Relaxed point defects in InSbCdTe (Pmn21)

Each is one defect in a periodic cell, named by the atoms that it adds and removes. Nearby atoms may have rearranged, and its site needn't be the most stable one. Unless it was free, the lattice is the bulk crystal's, which may come from another functional.

One interstitial H atom (Cd8HIn8Sb8Te8), relaxed in r2SCAN+rVV10 with the lattice free:
33
Lattice="-9.299 0.0022 -6.5671 0 9.2761 6.564 0 9.2804 -6.5701" pbc="T T T"
In -6.939 10.317 -9.887
Sb -9.258 10.468 -8.292
Sb -4.641 10.453 -8.255
Te -9.267 5.737 -8.158
Te -9.191 15.035 -8.107
In -9.144 8.177 -6.674
In -4.601 8.205 -6.566
In -9.277 17.483 -6.569
Cd -9.222 3.375 -6.535
Cd -9.255 12.629 -6.524
Cd -4.656 12.653 -6.539
Sb -6.919 8.036 -4.971
Sb -2.29 8.015 -4.98
Sb -6.959 17.314 -4.974
Te -6.929 3.453 -4.864
Te -6.95 12.731 -4.867
Te -2.29 12.681 -4.917
Cd -6.912 5.819 -3.278
In -6.939 10.315 -3.32
In -2.29 10.272 -3.311
Cd -6.966 15.097 -3.281
Cd -2.29 5.832 -3.25
Cd -2.29 14.631 -2.907
Sb -9.237 10.451 -1.688
Sb -4.62 10.466 -1.725
Te -4.611 5.735 -1.591
Te -4.687 15.032 -1.54
In -4.734 8.175 -0.107
Cd -4.623 12.627 0.043
Sb -2.29 8.364 1.353
Te -2.29 12.749 1.689
H -2.29 6.941 2.369
In -2.29 10.407 3.345
